Relaxed structures: Mg3Sb2As2P2

The amount of Si in Mg3Sb2As2P2 was varied, by putting it in place of one As atom in cells of 36 and 18 atoms. In each cell the atoms and the lattice relaxed.

Mg3Sb2As2P2 (Cmm2), relaxed in PBEsol (VASP):
{"group": "Cmm2", "cell": {"a": 8.672, "b": 8.838, "c": 6.22}, "sites": [["As", "4e", 0, 0.2531, 0.249], ["Mg", "2a", 0, 0, 0.5039], ["Mg", "4c", 0.25, 0.25, 0.9831], ["P", "4d", 0.2467, 0, 0.7513], ["Sb", "2a", 0, 0, 0.0071], ["Sb", "2b", 0, 0.5, 0.5221]]}

Si substituting for As in Mg3Sb2As2P2 (Cmm2), 12.5% Si, relaxed in PBEsol (VASP):
36
Lattice="-6.1154 6.0813 -6.2332 -6.0813 6.1154 6.2332 6.2661 6.2661 6.2675" pbc="T T T"
Sb -5.963 6.233 -5.982
Sb -3.054 9.143 -2.939
P -4.596 4.6 -1.526
P -7.597 7.601 -1.526
Mg -3.011 6.122 -0.075
Mg -6.075 9.186 -0.075
Sb 0.089 6.186 0.072
Sb -6.011 12.286 0.072
As -1.475 4.586 1.577
As -4.531 7.666 1.581
As -7.611 10.722 1.577
As -1.431 10.766 1.599
Mg 0.1 6.184 3.152
Sb -2.968 9.229 3.235
Mg -6.013 12.297 3.152
Mg 0.124 12.321 3.227
Sb 3.18 9.285 3.272
Sb -2.911 15.377 3.272
P 1.57 4.693 4.72
P -1.4 7.7 4.67
P 4.7 7.779 4.679
P -4.497 10.796 4.67
P -7.503 13.767 4.72
P -4.418 16.897 4.679
Mg -2.962 6.067 6.003
Mg -6.13 9.235 6.003
Mg 3.22 6.211 6.145
Mg -5.986 15.417 6.145
Mg 0.11 9.279 6.152
Mg -2.918 12.307 6.152
Sb 0.159 12.355 6.373
Si -4.375 7.822 7.694
As 1.687 7.771 7.791
As -1.439 10.757 7.826
As -4.426 13.884 7.791
Mg 0.14 12.337 9.469
